Relaxed structures from a DFT study of Be on Ru's site at the coherent twin boundary on (111) in Ru (Fm-3m)

They can include metastable forms and reference structures, such as a clean host or a free molecule. Learned potentials proposed many of the starting structures, and made any amorphous part.

A guest at one site (BeRu191), relaxed in r2SCAN:
192
Lattice="8.0305 -4.6364 0 0 9.2729 0 0 0 34.8831" pbc="T T T"
Ru 4.013 -2.316 0.043
Ru 6.695 -2.318 0.043
Ru -0.001 0 0.05
Ru 2.677 -0.001 0.042
Ru 5.354 0 0.05
Ru 1.337 2.319 0.042
Ru 4.016 2.319 0.042
Ru 6.689 2.319 0.043
Ru 0.001 4.634 0.043
Ru 2.677 4.637 0.05
Ru 5.353 4.634 0.043
Ru 1.34 6.957 0.043
Ru 5.354 -3.091 2.246
Ru 8.028 -3.092 2.235
Ru 4.017 -0.775 2.235
Ru 6.686 -0.769 2.231
Ru 2.677 1.545 2.231
Ru 5.357 1.545 2.235
Ru 1.337 3.867 2.235
Ru 4.016 3.867 2.235
Ru 6.698 3.867 2.231
Ru 0 6.182 2.246
Ru 2.677 6.175 2.231
Ru 1.336 8.498 2.235
Ru 5.36 -1.551 4.398
Ru 2.677 -1.527 4.436
Ru 1.345 0.777 4.398
Ru 4.008 0.777 4.398
Ru 6.7 0.77 4.398
Ru 0.016 3.082 4.436
Ru 2.677 3.083 4.398
Ru 5.338 3.082 4.436
Ru 8.024 3.086 4.398
Ru 1.337 5.418 4.398
Ru 4.016 5.418 4.398
Ru 6.684 5.406 4.398
Ru 4.012 -2.314 6.634
Ru 6.698 -2.317 6.634
Ru 0.004 0.002 6.63
Ru 2.677 -0.008 6.597
Ru 5.35 0.002 6.63
Ru 1.331 2.322 6.597
Ru 4.022 2.322 6.597
Ru 6.686 2.319 6.634
Ru 0.002 4.631 6.634
Ru 2.677 4.632 6.63
Ru 5.352 4.631 6.634
Ru 1.342 6.959 6.634
Ru 5.354 -3.091 8.762
Ru 6.692 -0.773 8.762
Ru 1.345 -0.744 8.762
Ru 4.009 -0.744 8.762
Ru 0.028 1.537 8.762
Be 2.677 1.545 8.762
Ru 5.326 1.537 8.762
Ru 1.36 3.844 8.762
Ru 3.993 3.844 8.762
Ru 6.692 3.864 8.762
Ru 0 6.182 8.762
Ru 2.677 6.182 8.762
Ru 4.012 -2.314 10.889
Ru 6.698 -2.317 10.889
Ru 0.004 0.002 10.893
Ru 2.677 -0.008 10.926
Ru 5.35 0.002 10.893
Ru 1.331 2.322 10.926
Ru 4.022 2.322 10.926
Ru 6.686 2.319 10.889
Ru 0.002 4.631 10.889
Ru 2.677 4.632 10.893
Ru 5.352 4.631 10.889
Ru 1.342 6.959 10.889
Ru 5.36 -1.551 13.126
Ru 2.677 -1.527 13.087
Ru 1.345 0.777 13.125
Ru 4.008 0.777 13.125
Ru 6.7 0.77 13.126
Ru 0.016 3.082 13.087
Ru 2.677 3.083 13.125
Ru 5.338 3.082 13.087
Ru 8.024 3.086 13.126
Ru 1.337 5.418 13.126
Ru 4.016 5.418 13.126
Ru 6.684 5.406 13.126
Ru 5.354 -3.091 15.278
Ru 8.028 -3.092 15.288
Ru 4.017 -0.775 15.288
Ru 6.686 -0.769 15.292
Ru 2.677 1.545 15.292
Ru 5.357 1.545 15.288
Ru 1.337 3.867 15.288
Ru 4.016 3.867 15.288
Ru 6.698 3.867 15.292
Ru 0 6.182 15.278
Ru 2.677 6.175 15.292
Ru 1.336 8.498 15.288
Ru 4.013 -2.316 17.48
Ru 6.695 -2.318 17.48
Ru -0.001 0 17.473
Ru 2.677 -0.001 17.481
Ru 5.354 0 17.473
Ru 1.337 2.319 17.481
Ru 4.016 2.319 17.481
Ru 6.689 2.319 17.48
Ru 0.001 4.634 17.48
Ru 2.677 4.637 17.473
Ru 5.353 4.634 17.48
Ru 1.34 6.957 17.48
Ru 6.692 -3.863 19.672
Ru 5.354 -1.546 19.672
Ru 8.03 -1.545 19.669
Ru 1.338 0.773 19.668
Ru 4.016 0.773 19.668
Ru 6.692 0.773 19.672
Ru 2.677 3.091 19.668
Ru 5.355 3.091 19.669
Ru 1.338 5.409 19.672
Ru 4.016 5.409 19.672
Ru 0 7.727 19.672
Ru 2.677 7.726 19.669
Ru 5.354 -3.091 21.836
Ru 1.339 -0.772 21.838
Ru 4.015 -0.772 21.838
Ru 6.691 -0.772 21.837
Ru 0.001 1.546 21.838
Ru 2.677 1.545 21.843
Ru 5.353 1.546 21.838
Ru 1.338 3.863 21.838
Ru 4.015 3.863 21.838
Ru 6.693 3.864 21.837
Ru 0 6.182 21.836
Ru 2.677 6.181 21.837
Ru 4.016 -2.319 24.065
Ru 6.691 -2.319 24.065
Ru 0 0 24.065
Ru 2.677 0.001 24.064
Ru 5.354 0 24.065
Ru 1.34 2.318 24.064
Ru 4.014 2.318 24.064
Ru 6.693 2.318 24.065
Ru 0 4.637 24.065
Ru 2.677 4.637 24.065
Ru 5.354 4.637 24.065
Ru 1.338 6.954 24.065
Ru 6.693 -3.864 26.203
Ru 2.677 -1.546 26.203
Ru 5.354 -1.545 26.203
Ru 1.338 0.773 26.203
Ru 4.015 0.773 26.203
Ru 6.692 0.773 26.203
Ru 0 3.091 26.203
Ru 2.677 3.091 26.203
Ru 5.354 3.091 26.203
Ru 1.339 5.409 26.203
Ru 4.015 5.409 26.203
Ru 0 7.728 26.203
Ru 4.016 -2.319 28.342
Ru 6.691 -2.319 28.342
Ru 0 0 28.342
Ru 2.677 0.001 28.342
Ru 5.354 0 28.342
Ru 1.34 2.318 28.342
Ru 4.014 2.318 28.342
Ru 6.693 2.318 28.342
Ru 0 4.637 28.342
Ru 2.677 4.637 28.342
Ru 5.354 4.637 28.342
Ru 1.338 6.954 28.342
Ru 5.354 -3.091 30.57
Ru 1.339 -0.772 30.569
Ru 4.015 -0.772 30.569
Ru 6.691 -0.772 30.569
Ru 0.001 1.546 30.569
Ru 2.677 1.545 30.564
Ru 5.353 1.546 30.569
Ru 1.338 3.863 30.569
Ru 4.015 3.863 30.569
Ru 6.693 3.864 30.569
Ru 0 6.182 30.57
Ru 2.677 6.181 30.569
Ru 6.692 -3.863 32.734
Ru 5.354 -1.546 32.734
Ru 8.03 -1.545 32.737
Ru 1.338 0.773 32.738
Ru 4.016 0.773 32.738
Ru 6.692 0.773 32.734
Ru 2.677 3.091 32.738
Ru 5.355 3.091 32.737
Ru 1.338 5.409 32.734
Ru 4.016 5.409 32.734
Ru 0 7.727 32.734
Ru 2.677 7.726 32.737

A guest at one site (BeRu191), relaxed in r2SCAN:
192
Lattice="8.0305 -4.6364 0 0 9.2729 0 0 0 34.8831" pbc="T T T"
Ru 4.015 -2.318 0.043
Ru 6.694 -2.316 0.048
Ru 0 0 0.044
Ru 2.678 -0.003 0.048
Ru 1.337 2.32 0.048
Ru 4.016 2.319 0.043
Ru 6.689 2.319 0.048
Ru 0 4.636 0.043
Ru 5.353 4.634 0.048
Ru 1.341 6.955 0.048
Ru 5.354 0 0.054
Ru 2.677 4.636 0.054
Ru 1.335 -0.771 2.236
Ru 4.021 -0.775 2.233
Ru 6.691 -0.767 2.233
Ru 0 1.541 2.236
Ru 5.349 1.542 2.233
Ru 1.34 3.869 2.233
Ru 4.01 3.862 2.233
Ru 6.696 3.866 2.236
Ru 2.681 6.178 2.233
Ru 5.367 -3.099 2.263
Ru 2.664 1.538 2.263
Ru 0 6.197 2.263
Ru 6.695 -3.865 4.415
Ru 5.356 -1.55 4.399
Ru 2.669 -1.541 4.408
Ru 1.335 0.771 4.415
Ru 4.01 0.773 4.399
Ru 6.695 0.777 4.399
Ru 0 3.082 4.408
Ru 2.675 3.086 4.399
Ru 5.362 3.096 4.408
Ru 1.335 5.413 4.399
Ru 4.02 5.41 4.399
Ru 0 7.731 4.415
Ru 4.012 -2.316 6.625
Ru 6.694 -2.307 6.621
Be 0 0 6.569
Ru 2.685 -0.007 6.621
Ru 5.354 0 6.629
Ru 1.337 2.329 6.621
Ru 4.019 2.32 6.625
Ru 6.682 2.314 6.621
Ru 0 4.633 6.625
Ru 2.677 4.636 6.629
Ru 5.345 4.63 6.621
Ru 1.349 6.951 6.621
Ru 1.311 -0.757 8.744
Ru 0 1.514 8.744
Ru 6.719 3.879 8.744
Ru 5.358 -3.094 8.753
Ru 4.016 -0.774 8.762
Ru 6.692 -0.771 8.762
Ru 2.672 1.543 8.753
Ru 5.352 1.545 8.762
Ru 1.338 3.865 8.762
Ru 4.014 3.863 8.762
Ru 0 6.187 8.753
Ru 2.678 6.181 8.762
Ru 4.012 -2.317 10.884
Ru 6.709 -2.309 10.894
Ru 0 0 10.894
Ru 2.676 -0.019 10.894
Ru 5.354 0 10.897
Ru 1.322 2.327 10.894
Ru 4.018 2.32 10.884
Ru 6.676 2.328 10.894
Ru 0 4.633 10.884
Ru 2.677 4.636 10.897
Ru 5.354 4.617 10.894
Ru 1.355 6.965 10.894
Ru 6.688 -3.861 13.122
Ru 5.357 -1.55 13.118
Ru 2.675 -1.544 13.114
Ru 1.343 0.775 13.122
Ru 4.009 0.772 13.118
Ru 6.694 0.778 13.118
Ru 0 3.089 13.114
Ru 2.673 3.086 13.118
Ru 5.356 3.092 13.114
Ru 1.336 5.415 13.118
Ru 4.021 5.408 13.118
Ru 0 7.722 13.122
Ru 5.353 -3.091 15.287
Ru 1.338 -0.773 15.285
Ru 4.015 -0.772 15.288
Ru 6.692 -0.773 15.288
Ru 0 1.545 15.285
Ru 2.678 1.546 15.287
Ru 5.354 1.545 15.288
Ru 1.339 3.863 15.288
Ru 4.015 3.864 15.288
Ru 6.692 3.864 15.285
Ru 0 6.181 15.287
Ru 2.676 6.182 15.288
Ru 4.016 -2.319 17.479
Ru 6.691 -2.318 17.478
Ru 0 0 17.478
Ru 2.677 0.001 17.478
Ru 5.354 0 17.478
Ru 1.339 2.318 17.478
Ru 4.015 2.318 17.479
Ru 6.692 2.317 17.478
Ru 0 4.637 17.479
Ru 2.677 4.636 17.478
Ru 5.353 4.637 17.478
Ru 1.338 6.954 17.478
Ru 6.693 -3.864 19.671
Ru 2.676 -1.545 19.672
Ru 5.354 -1.546 19.671
Ru 1.338 0.772 19.671
Ru 4.015 0.773 19.671
Ru 6.692 0.773 19.671
Ru 0 3.09 19.672
Ru 2.677 3.091 19.671
Ru 5.354 3.091 19.672
Ru 1.338 5.409 19.671
Ru 4.015 5.409 19.671
Ru 0 7.728 19.671
Ru 5.354 -3.091 21.838
Ru 1.339 -0.773 21.838
Ru 4.015 -0.773 21.838
Ru 6.692 -0.773 21.838
Ru 0 1.547 21.838
Ru 2.677 1.545 21.838
Ru 5.354 1.546 21.838
Ru 1.338 3.863 21.838
Ru 4.016 3.864 21.838
Ru 6.691 3.863 21.838
Ru 0 6.182 21.838
Ru 2.677 6.182 21.838
Ru 4.016 -2.319 24.066
Ru 6.692 -2.319 24.066
Ru 0 0 24.066
Ru 2.677 0.001 24.066
Ru 5.354 0 24.066
Ru 1.339 2.318 24.066
Ru 4.014 2.318 24.066
Ru 6.693 2.318 24.066
Ru 0 4.638 24.066
Ru 2.677 4.636 24.066
Ru 5.354 4.637 24.066
Ru 1.338 6.955 24.066
Ru 6.692 -3.864 26.205
Ru 2.677 -1.545 26.205
Ru 5.354 -1.545 26.205
Ru 1.338 0.773 26.205
Ru 4.016 0.773 26.205
Ru 6.692 0.773 26.205
Ru 0 3.091 26.205
Ru 2.677 3.091 26.205
Ru 5.354 3.091 26.205
Ru 1.339 5.409 26.205
Ru 4.015 5.409 26.205
Ru 0 7.727 26.205
Ru 4.015 -2.318 28.343
Ru 6.692 -2.319 28.343
Ru 0 0 28.343
Ru 2.677 0 28.343
Ru 5.354 0 28.344
Ru 1.339 2.318 28.343
Ru 4.015 2.318 28.343
Ru 6.693 2.318 28.343
Ru 0 4.636 28.343
Ru 2.677 4.636 28.344
Ru 5.354 4.637 28.343
Ru 1.338 6.955 28.343
Ru 5.353 -3.09 30.572
Ru 1.339 -0.773 30.572
Ru 4.015 -0.773 30.571
Ru 6.692 -0.773 30.571
Ru 0 1.546 30.572
Ru 2.678 1.546 30.572
Ru 5.354 1.545 30.571
Ru 1.338 3.864 30.571
Ru 4.015 3.864 30.571
Ru 6.692 3.863 30.572
Ru 0 6.181 30.572
Ru 2.677 6.182 30.571
Ru 6.691 -3.863 32.736
Ru 2.676 -1.545 32.742
Ru 5.354 -1.548 32.737
Ru 1.339 0.773 32.736
Ru 4.013 0.774 32.737
Ru 6.694 0.774 32.737
Ru 0 3.09 32.742
Ru 2.677 3.089 32.737
Ru 5.354 3.091 32.742
Ru 1.337 5.41 32.737
Ru 4.017 5.41 32.737
Ru 0 7.726 32.736

A guest at one site (BeRu191), relaxed in r2SCAN:
192
Lattice="8.0305 -4.6364 0 0 9.2729 0 0 0 34.8831" pbc="T T T"
Ru 0.004 0.002 0.044
Ru 2.673 0.002 0.044
Ru 5.362 -0.002 0.041
Ru 8.029 0.008 0.041
Ru 1.338 2.313 0.044
Ru 6.686 2.312 0.041
Ru 2.679 4.645 0.041
Ru 5.346 4.634 0.041
Ru 4.021 6.949 0.041
Ru 6.706 -2.326 0.073
Ru 4.001 2.31 0.073
Ru 1.338 6.971 0.073
Ru 5.356 -3.089 2.232
Ru 1.338 -0.769 2.235
Ru 4.006 -0.768 2.246
Ru 6.692 -0.776 2.232
Ru 0.003 1.544 2.235
Ru 2.674 1.544 2.235
Ru 5.351 1.547 2.232
Ru 1.338 3.853 2.246
Ru 4.015 3.861 2.232
Ru 6.701 3.869 2.246
Ru 0.003 6.184 2.232
Ru 2.674 6.184 2.232
Ru 6.691 -3.862 4.399
Ru 5.355 -1.546 4.399
Ru 8.028 -1.545 4.399
Be 1.338 0.773 4.407
Ru 4.016 0.775 4.399
Ru 6.692 0.773 4.395
Ru 2.679 3.091 4.399
Ru 5.353 3.09 4.399
Ru 1.338 5.41 4.399
Ru 4.015 5.409 4.395
Ru 0.001 7.725 4.399
Ru 2.676 7.725 4.399
Ru 4.014 -2.309 6.623
Ru 6.7 -2.323 6.618
Ru 2.685 -0.005 6.615
Ru 5.345 -0.003 6.623
Ru 1.338 2.328 6.615
Ru 4.008 2.314 6.618
Ru 6.694 2.327 6.623
Ru 0.007 4.631 6.623
Ru 2.67 4.631 6.623
Ru 5.362 4.633 6.623
Ru 8.022 4.632 6.615
Ru 1.338 6.963 6.618
Ru 4.006 -0.767 8.741
Ru 1.338 3.853 8.741
Ru 6.702 3.869 8.741
Ru 5.352 -3.088 8.758
Ru 1.338 -0.771 8.756
Ru 6.689 -0.773 8.758
Ru 0.002 1.544 8.756
Ru 2.675 1.544 8.756
Ru 5.355 1.549 8.758
Ru 4.019 3.863 8.758
Ru 0.002 6.179 8.758
Ru 2.675 6.179 8.758
Ru 6.693 -2.319 10.889
Ru 0.001 0.001 10.898
Ru 2.676 0.001 10.898
Ru 5.353 0.003 10.891
Ru 8.029 -0.002 10.891
Ru 1.338 2.317 10.898
Ru 4.014 2.318 10.889
Ru 6.695 2.318 10.891
Ru 2.679 4.634 10.891
Ru 5.355 4.639 10.891
Ru 1.338 6.956 10.889
Ru 4.012 6.954 10.891
Ru 2.678 -1.545 13.122
Ru 5.352 -1.545 13.121
Ru 1.338 0.773 13.12
Ru 4.016 0.772 13.122
Ru 6.692 0.773 13.116
Ru 0.001 3.092 13.122
Ru 2.676 3.092 13.122
Ru 5.355 3.092 13.121
Ru 8.029 3.091 13.122
Ru 1.338 5.408 13.121
Ru 4.015 5.409 13.116
Ru 6.692 5.408 13.122
Ru 5.354 -3.091 15.288
Ru 1.338 -0.774 15.288
Ru 4.015 -0.773 15.285
Ru 6.692 -0.773 15.288
Ru -0.001 1.546 15.288
Ru 2.678 1.546 15.288
Ru 5.354 1.545 15.288
Ru 1.338 3.864 15.285
Ru 4.015 3.864 15.288
Ru 6.692 3.864 15.285
Ru 0 6.182 15.288
Ru 2.677 6.182 15.288
Ru 4.015 -2.319 17.48
Ru 6.692 -2.318 17.479
Ru 0 0 17.48
Ru 2.676 0 17.48
Ru 5.354 0.001 17.48
Ru 1.338 2.318 17.48
Ru 4.016 2.319 17.479
Ru 6.693 2.318 17.48
Ru -0.001 4.636 17.48
Ru 2.677 4.636 17.48
Ru 5.354 4.637 17.48
Ru 1.338 6.954 17.479
Ru 6.692 -3.864 19.672
Ru 2.677 -1.545 19.672
Ru 5.354 -1.546 19.672
Ru 1.338 0.773 19.672
Ru 4.015 0.772 19.672
Ru 6.692 0.773 19.672
Ru 0 3.091 19.672
Ru 2.677 3.091 19.672
Ru 5.354 3.091 19.672
Ru 1.338 5.409 19.672
Ru 4.015 5.409 19.672
Ru 0 7.727 19.672
Ru 5.354 -3.091 21.839
Ru 1.338 -0.773 21.839
Ru 4.015 -0.773 21.839
Ru 6.692 -0.773 21.839
Ru 0 1.545 21.839
Ru 2.677 1.545 21.839
Ru 5.353 1.546 21.839
Ru 1.338 3.864 21.839
Ru 4.015 3.863 21.839
Ru 6.692 3.864 21.839
Ru 0.001 6.182 21.839
Ru 2.676 6.182 21.839
Ru 4.015 -2.318 24.067
Ru 6.692 -2.318 24.066
Ru 0 0 24.067
Ru 2.677 0 24.067
Ru 5.354 0 24.067
Ru 1.338 2.318 24.067
Ru 4.016 2.318 24.066
Ru 6.692 2.318 24.067
Ru 0 4.636 24.067
Ru 2.677 4.636 24.067
Ru 5.354 4.637 24.067
Ru 1.338 6.954 24.066
Ru 6.692 -3.863 26.205
Ru 2.676 -1.546 26.205
Ru 5.354 -1.546 26.205
Ru 1.338 0.773 26.204
Ru 4.015 0.773 26.205
Ru 6.692 0.773 26.205
Ru 0 3.091 26.205
Ru 2.677 3.091 26.205
Ru 5.353 3.091 26.205
Ru 1.338 5.41 26.205
Ru 4.015 5.409 26.205
Ru 0 7.727 26.205
Ru 4.015 -2.318 28.343
Ru 6.691 -2.318 28.346
Ru 2.678 -0.001 28.346
Ru 5.353 -0.001 28.343
Ru 1.338 2.32 28.346
Ru 4.016 2.319 28.346
Ru 6.692 2.319 28.343
Ru 0.001 4.636 28.343
Ru 2.676 4.636 28.343
Ru 5.354 4.636 28.343
Ru 8.029 4.636 28.346
Ru 1.338 6.954 28.346
Ru 5.355 -3.09 30.571
Ru 1.338 -0.773 30.568
Ru 4.015 -0.772 30.575
Ru 6.692 -0.774 30.571
Ru 0 1.546 30.568
Ru 2.677 1.546 30.568
Ru 5.352 1.546 30.571
Ru 1.338 3.863 30.575
Ru 4.015 3.862 30.571
Ru 6.693 3.864 30.575
Ru 0.001 6.183 30.571
Ru 2.676 6.183 30.571
Ru 2.679 -1.545 32.739
Ru 5.351 -1.544 32.734
Ru 1.338 0.773 32.735
Ru 4.016 0.771 32.739
Ru 6.692 0.773 32.747
Ru 0.001 3.093 32.739
Ru 2.676 3.093 32.739
Ru 5.356 3.092 32.734
Ru 8.028 3.091 32.739
Ru 1.338 5.406 32.734
Ru 4.015 5.409 32.747
Ru 6.691 5.407 32.739

A guest at one site (BeRu191), relaxed in r2SCAN:
192
Lattice="8.0305 -4.6364 0 0 9.2729 0 0 0 34.8831" pbc="T T T"
Ru 4.014 -2.315 0.042
Ru 6.696 -2.318 0.042
Ru 0.007 0.004 0.049
Ru 5.347 0.004 0.049
Ru 6.689 2.318 0.042
Ru 0.002 4.633 0.042
Ru 2.677 4.628 0.049
Ru 5.352 4.633 0.042
Ru 1.34 6.958 0.042
Ru 2.677 0.003 0.05
Ru 1.341 2.317 0.05
Ru 4.013 2.317 0.05
Ru 5.354 -3.091 2.23
Ru 8.029 -3.092 2.232
Ru 4.017 -0.774 2.232
Ru 6.691 -0.772 2.233
Be 2.677 1.545 2.227
Ru 5.355 1.545 2.232
Ru 1.338 3.865 2.232
Ru 4.016 3.865 2.232
Ru 6.693 3.864 2.233
Ru 0 6.182 2.23
Ru 2.677 6.181 2.233
Ru 1.337 8.499 2.232
Ru 6.696 -3.864 4.398
Ru 2.677 -1.539 4.387
Ru 5.352 -1.543 4.398
Ru 1.348 0.778 4.39
Ru 4.006 0.778 4.39
Ru 6.689 0.773 4.398
Ru 0.006 3.088 4.387
Ru 2.677 3.08 4.39
Ru 5.348 3.088 4.387
Ru 1.34 5.406 4.398
Ru 4.014 5.406 4.398
Ru 0.002 7.73 4.398
Ru 6.684 -2.317 6.623
Ru 0.015 0.009 6.589
Ru 2.677 0.003 6.623
Ru 5.338 0.009 6.589
Ru 8.025 0.006 6.623
Ru 1.341 2.317 6.623
Ru 4.013 2.317 6.623
Ru 6.7 2.32 6.623
Ru 2.677 4.619 6.589
Ru 5.359 4.643 6.623
Ru 1.336 6.947 6.623
Ru 4.018 6.947 6.623
Ru 5.354 -3.091 8.751
Ru 1.338 -0.772 8.755
Ru 4.016 -0.772 8.755
Ru 6.69 -0.772 8.758
Ru 0 1.544 8.755
Ru 2.677 1.545 8.759
Ru 5.353 1.544 8.755
Ru 1.34 3.864 8.755
Ru 4.014 3.864 8.755
Ru 6.694 3.865 8.758
Ru 0 6.182 8.751
Ru 2.677 6.18 8.758
Ru 4.012 -2.316 10.896
Ru 6.696 -2.317 10.896
Ru -0.001 0 10.891
Ru 2.677 -0.004 10.895
Ru 5.354 0 10.891
Ru 1.335 2.32 10.895
Ru 4.018 2.32 10.895
Ru 6.688 2.32 10.896
Ru 0.001 4.632 10.896
Ru 2.677 4.637 10.891
Ru 5.353 4.632 10.896
Ru 1.342 6.957 10.896
Ru 6.691 -3.863 13.122
Ru 2.677 -1.545 13.119
Ru 5.354 -1.547 13.122
Ru 1.34 0.773 13.122
Ru 4.014 0.773 13.122
Ru 6.693 0.773 13.122
Ru 0 3.091 13.119
Ru 2.677 3.09 13.122
Ru 5.353 3.091 13.119
Ru 1.337 5.41 13.122
Ru 4.016 5.41 13.122
Ru 0 7.726 13.122
Ru 5.354 -3.091 15.287
Ru 1.338 -0.773 15.289
Ru 4.016 -0.773 15.289
Ru 6.692 -0.773 15.29
Ru 0 1.545 15.289
Ru 2.677 1.545 15.286
Ru 5.354 1.545 15.289
Ru 1.339 3.864 15.289
Ru 4.015 3.864 15.289
Ru 6.692 3.864 15.29
Ru 0 6.182 15.287
Ru 2.677 6.182 15.29
Ru 4.015 -2.318 17.481
Ru 6.692 -2.318 17.481
Ru 0 0 17.481
Ru 2.677 0 17.481
Ru 5.354 0 17.481
Ru 1.339 2.318 17.481
Ru 4.015 2.318 17.481
Ru 6.692 2.318 17.481
Ru 0 4.636 17.481
Ru 2.677 4.637 17.481
Ru 5.354 4.636 17.481
Ru 1.338 6.955 17.481
Ru 6.692 -3.864 19.673
Ru 2.677 -1.546 19.673
Ru 5.354 -1.545 19.673
Ru 1.338 0.773 19.673
Ru 4.015 0.773 19.673
Ru 6.692 0.773 19.673
Ru 0 3.091 19.673
Ru 2.677 3.091 19.673
Ru 5.354 3.091 19.673
Ru 1.339 5.409 19.673
Ru 4.015 5.409 19.673
Ru 0 7.728 19.673
Ru 5.354 -3.091 21.841
Ru 1.339 -0.773 21.841
Ru 4.015 -0.773 21.841
Ru 6.692 -0.773 21.84
Ru 0 1.546 21.841
Ru 2.677 1.545 21.841
Ru 5.353 1.546 21.841
Ru 1.338 3.863 21.841
Ru 4.015 3.863 21.841
Ru 6.692 3.864 21.84
Ru 0 6.182 21.841
Ru 2.677 6.182 21.84
Ru 4.016 -2.319 24.068
Ru 6.691 -2.319 24.068
Ru 0 0 24.068
Ru 2.677 0.001 24.068
Ru 5.353 0 24.068
Ru 1.339 2.318 24.068
Ru 4.015 2.318 24.068
Ru 6.693 2.318 24.068
Ru 0 4.637 24.068
Ru 2.677 4.636 24.068
Ru 5.354 4.637 24.068
Ru 1.338 6.954 24.068
Ru 6.693 -3.864 26.206
Ru 2.677 -1.546 26.208
Ru 5.354 -1.545 26.206
Ru 1.338 0.772 26.209
Ru 4.016 0.772 26.209
Ru 6.692 0.772 26.206
Ru 0 3.091 26.208
Ru 2.677 3.092 26.209
Ru 5.354 3.091 26.208
Ru 1.339 5.409 26.206
Ru 4.015 5.409 26.206
Ru 0 7.728 26.206
Ru 4.014 -2.317 28.345
Ru 6.694 -2.317 28.345
Ru 2.677 -0.001 28.344
Ru 1.337 2.319 28.344
Ru 4.016 2.319 28.344
Ru 6.69 2.319 28.345
Ru 0 4.634 28.345
Ru 5.353 4.634 28.345
Ru 1.34 6.956 28.345
Ru 0 0 28.351
Ru 5.353 0 28.351
Ru 2.677 4.636 28.351
Ru 5.354 -3.091 30.578
Ru 8.03 -3.093 30.573
Ru 4.017 -0.773 30.573
Ru 6.692 -0.772 30.569
Ru 2.677 1.545 30.569
Ru 5.355 1.544 30.573
Ru 1.339 3.865 30.573
Ru 4.014 3.865 30.573
Ru 6.693 3.864 30.569
Ru 0 6.182 30.578
Ru 2.677 6.181 30.569
Ru 1.336 8.5 30.573
Ru 5.359 -1.55 32.735
Ru 1.342 0.775 32.737
Ru 4.012 0.775 32.737
Ru 6.698 0.77 32.735
Ru 2.677 3.087 32.737
Ru 8.025 3.087 32.735
Ru 1.337 5.416 32.735
Ru 4.016 5.416 32.735
Ru 6.686 5.407 32.735
Ru 2.677 -1.527 32.765
Ru 0.016 3.082 32.765
Ru 5.338 3.082 32.765
